Relaxed structures from a DFT study of the aqueous cleavage of the Ga-N bond of [Ga(OH)3-NH2]⁻ (a cluster model of GaN in an alkali) by HF2⁻; 3 further explicit waters

They can include metastable forms and fragments. Learned potentials proposed many of the starting structures.

The reactants' complex (2 F, 1 Ga, 12 H, 1 N and 6 O atoms, charge -2, singlet), relaxed in B3LYP-D4 in a continuum of water:
22
pbc="F F F"
O -1.934 -2.901 0.447
Ga -0.754 -1.577 -0.086
O -0.411 -1.624 -1.894
O 0.714 -1.707 1.042
N -1.609 0.207 0.303
F 1.41 0.212 -2.506
F 0.433 1.992 0.886
O 0.171 2.422 -1.768
O 2.334 0.343 -0.056
O 0.413 0.314 2.977
H -2.681 -2.978 -0.164
H 0.266 -0.943 -2.144
H 1.41 -1.112 0.685
H -2.171 0.536 -0.486
H -2.227 0.157 1.118
H -0.881 0.927 0.504
H 0.62 1.601 -2.102
H 0.253 2.345 -0.789
H 1.69 0.988 0.326
H 2.048 0.268 -1.007
H 0.432 1.028 2.295
H 0.474 -0.499 2.423

The products' complex (2 F, 1 Ga, 12 H, 1 N and 6 O atoms, charge -2, singlet), relaxed in B3LYP-D4 in a continuum of water:
22
pbc="F F F"
O 1.899 -1.403 1.33
Ga 0.27 -1.709 0.49
O -1.1 -0.873 1.425
O 0.273 -1.225 -1.285
N -2.286 -0.417 -2.037
F -0.039 -3.534 0.593
F 1.006 2.63 0.348
O 1.747 1.069 -1.635
O -1.449 1.764 0.674
O 2.057 1.192 2.278
H 2.646 -1.597 0.744
H -0.98 -0.95 2.383
H -0.644 -0.962 -1.581
H -2.998 -0.876 -1.464
H -2.36 0.584 -1.842
H -0.525 2.108 0.543
H 1.221 0.242 -1.504
H 1.469 1.666 -0.892
H -2.562 -0.551 -3.012
H -1.326 0.827 0.954
H 2.014 0.269 1.933
H 1.667 1.748 1.553

An intermediate (2 F, 1 Ga, 12 H, 1 N and 6 O atoms, charge -2, singlet), relaxed in B3LYP-D4 in a continuum of water:
22
pbc="F F F"
O -1.152 -3.11 -0.311
Ga -0.466 -1.37 -0.112
O -1.123 -0.34 1.335
O 0.727 -0.75 -1.446
N -2.048 -0.581 -1.283
F 1.066 -1.943 0.994
F 1.625 2.514 0.718
O 1.032 1.936 -1.777
O -0.954 2.375 1.209
O 2.557 0.236 1.665
H -0.585 -3.734 0.163
H -0.573 -0.518 2.111
H 1.627 -1.001 -1.19
H -2.063 -0.973 -2.228
H -2.965 -0.763 -0.867
H 0.019 2.482 1.039
H 0.885 0.959 -1.696
H 1.279 2.203 -0.853
H -1.962 0.434 -1.382
H -1.067 1.391 1.241
H 2.162 1.063 1.282
H 1.98 -0.51 1.388
